Relaxed structures: Pt2SnSi2

In Pt2SnSi2, one Sn atom in 8 was replaced by Al, Ga or As. All runs used one cell of 40 atoms, in which the atoms and the lattice relaxed.

Al substituting for Sn in Pt2SnSi2 (P63/mmc), 1 in 8, relaxed in r2SCAN (our DFT code):
{"group": "P-6m2", "cell": {"a": 8.086, "c": 12.33}, "sites": [["Al", "1a", 0, 0, 0], ["Pt", "2h", "1/3", "2/3", 0.3788], ["Pt", "2i", "2/3", "1/3", 0.1211], ["Pt", "6n", 0.1639, 0.3279, 0.1175], ["Pt", "6n", 0.333, 0.1665, 0.3784], ["Si", "2h", "1/3", "2/3", 0.1842], ["Si", "2i", "2/3", "1/3", 0.3138], ["Si", "6n", 0.1668, 0.3335, 0.3119], ["Si", "6n", 0.3294, 0.1647, 0.1834], ["Sn", "1b", 0, 0, 0.5], ["Sn", "3j", 0.5007, 0.0014, 0], ["Sn", "3k", 0.5001, 0.0001, 0.5]]}

Al substituting for Sn in Pt2SnSi2 (P63/mmc), 1 in 8, relaxed in PBEsol (our DFT code):
{"group": "P-6m2", "cell": {"a": 8.07, "c": 12.276}, "sites": [["Al", "1a", 0, 0, 0], ["Pt", "2h", "1/3", "2/3", 0.3794], ["Pt", "2i", "2/3", "1/3", 0.1205], ["Pt", "6n", 0.1639, 0.3278, 0.1171], ["Pt", "6n", 0.333, 0.1665, 0.3789], ["Si", "2h", "1/3", "2/3", 0.1833], ["Si", "2i", "2/3", "1/3", 0.3145], ["Si", "6n", 0.1668, 0.3335, 0.3129], ["Si", "6n", 0.3297, 0.1648, 0.1827], ["Sn", "1b", 0, 0, 0.5], ["Sn", "3j", 0.5006, 0.0013, 0], ["Sn", "3k", 0.5001, 0.0002, 0.5]]}

Al substituting for Sn in Pt2SnSi2 (P63/mmc), 1 in 8, relaxed in BEEF-vdW (VASP):
{"group": "P-6m2", "cell": {"a": 8.18, "c": 12.498}, "sites": [["Al", "1a", 0, 0, 0], ["Pt", "2h", "1/3", "2/3", 0.3777], ["Pt", "2i", "2/3", "1/3", 0.1219], ["Pt", "6n", 0.1629, 0.3258, 0.1178], ["Pt", "6n", 0.333, 0.1665, 0.3774], ["Si", "2h", "1/3", "2/3", 0.1832], ["Si", "2i", "2/3", "1/3", 0.3141], ["Si", "6n", 0.1667, 0.3334, 0.3119], ["Si", "6n", 0.3298, 0.1649, 0.1831], ["Sn", "1b", 0, 0, 0.5], ["Sn", "3j", 0.5007, 0.0015, 0], ["Sn", "3k", 0.5, 0, 0.5]]}

Ga substituting for Sn in Pt2SnSi2 (P63/mmc), 1 in 8, relaxed in r2SCAN (our DFT code):
{"group": "P-6m2", "cell": {"a": 8.085, "c": 12.344}, "sites": [["Ga", "1a", 0, 0, 0], ["Pt", "2h", "1/3", "2/3", 0.3781], ["Pt", "2i", "2/3", "1/3", 0.121], ["Pt", "6n", 0.1644, 0.3287, 0.1183], ["Pt", "6n", 0.333, 0.1665, 0.3788], ["Si", "2h", "1/3", "2/3", 0.1837], ["Si", "2i", "2/3", "1/3", 0.314], ["Si", "6n", 0.1666, 0.3332, 0.3123], ["Si", "6n", 0.3306, 0.1653, 0.1842], ["Sn", "1b", 0, 0, 0.5], ["Sn", "3j", 0.5006, 0.0011, 0], ["Sn", "3k", 0.0004, 0.5002, 0.5]]}

Ga substituting for Sn in Pt2SnSi2 (P63/mmc), 1 in 8, relaxed in PBEsol (our DFT code):
{"group": "P-6m2", "cell": {"a": 8.068, "c": 12.287}, "sites": [["Ga", "1a", 0, 0, 0], ["Pt", "2h", "1/3", "2/3", 0.3787], ["Pt", "2i", "2/3", "1/3", 0.1205], ["Pt", "6n", 0.1643, 0.3285, 0.1178], ["Pt", "6n", 0.3331, 0.1665, 0.3793], ["Si", "2h", "1/3", "2/3", 0.1827], ["Si", "2i", "2/3", "1/3", 0.3148], ["Si", "6n", 0.1666, 0.3332, 0.3132], ["Si", "6n", 0.3307, 0.1654, 0.1834], ["Sn", "1b", 0, 0, 0.5], ["Sn", "3j", 0.5005, 0.001, 0], ["Sn", "3k", 0.0004, 0.5002, 0.5]]}

Ga substituting for Sn in Pt2SnSi2 (P63/mmc), 1 in 8, relaxed in BEEF-vdW (VASP):
{"group": "P-6m2", "cell": {"a": 8.181, "c": 12.517}, "sites": [["Ga", "1a", 0, 0, 0], ["Pt", "2h", "1/3", "2/3", 0.3771], ["Pt", "2i", "2/3", "1/3", 0.1218], ["Pt", "6n", 0.1641, 0.3281, 0.1191], ["Pt", "6n", 0.3331, 0.1665, 0.3779], ["Si", "2h", "1/3", "2/3", 0.1831], ["Si", "2i", "2/3", "1/3", 0.3143], ["Si", "6n", 0.1665, 0.3331, 0.3126], ["Si", "6n", 0.3311, 0.1655, 0.184], ["Sn", "1b", 0, 0, 0.5], ["Sn", "3j", 0.5005, 0.001, 0], ["Sn", "3k", 0.0005, 0.5003, 0.5]]}

As substituting for Sn in Pt2SnSi2 (P63/mmc), 1 in 8, relaxed in r2SCAN (our DFT code):
{"group": "P-6m2", "cell": {"a": 8.097, "c": 12.344}, "sites": [["As", "1a", 0, 0, 0], ["Pt", "2h", "1/3", "2/3", 0.3762], ["Pt", "2i", "2/3", "1/3", 0.1212], ["Pt", "6n", 0.1649, 0.3298, 0.1187], ["Pt", "6n", 0.3336, 0.1668, 0.3792], ["Si", "2h", "1/3", "2/3", 0.1824], ["Si", "2i", "2/3", "1/3", 0.3144], ["Si", "6n", 0.1658, 0.3315, 0.3127], ["Si", "6n", 0.3337, 0.1669, 0.1858], ["Sn", "1b", 0, 0, 0.5], ["Sn", "3j", 0.5006, 0.0011, 0], ["Sn", "3k", 0.0014, 0.5007, 0.5]]}

As substituting for Sn in Pt2SnSi2 (P63/mmc), 1 in 8, relaxed in PBEsol (our DFT code):
{"group": "P-6m2", "cell": {"a": 8.082, "c": 12.29}, "sites": [["As", "1a", 0, 0, 0], ["Pt", "2h", "1/3", "2/3", 0.377], ["Pt", "2i", "2/3", "1/3", 0.1207], ["Pt", "6n", 0.165, 0.3301, 0.118], ["Pt", "6n", 0.3336, 0.1668, 0.3793], ["Si", "2h", "1/3", "2/3", 0.1818], ["Si", "2i", "2/3", "1/3", 0.315], ["Si", "6n", 0.1659, 0.3318, 0.3133], ["Si", "6n", 0.3331, 0.1665, 0.1845], ["Sn", "1b", 0, 0, 0.5], ["Sn", "3j", 0.5006, 0.0013, 0], ["Sn", "3k", 0.0012, 0.5006, 0.5]]}

As substituting for Sn in Pt2SnSi2 (P63/mmc), 1 in 8, relaxed in BEEF-vdW (VASP):
{"group": "P-6m2", "cell": {"a": 8.194, "c": 12.525}, "sites": [["As", "1a", 0, 0, 0], ["Pt", "2h", "1/3", "2/3", 0.3755], ["Pt", "2i", "2/3", "1/3", 0.1221], ["Pt", "6n", 0.1653, 0.3306, 0.1194], ["Pt", "6n", 0.3334, 0.1667, 0.378], ["Si", "2h", "1/3", "2/3", 0.1823], ["Si", "2i", "2/3", "1/3", 0.3147], ["Si", "6n", 0.1659, 0.3318, 0.3128], ["Si", "6n", 0.333, 0.1665, 0.1849], ["Sn", "1b", 0, 0, 0.5], ["Sn", "3j", 0.5005, 0.001, 0], ["Sn", "3k", 0.0012, 0.5006, 0.5]]}
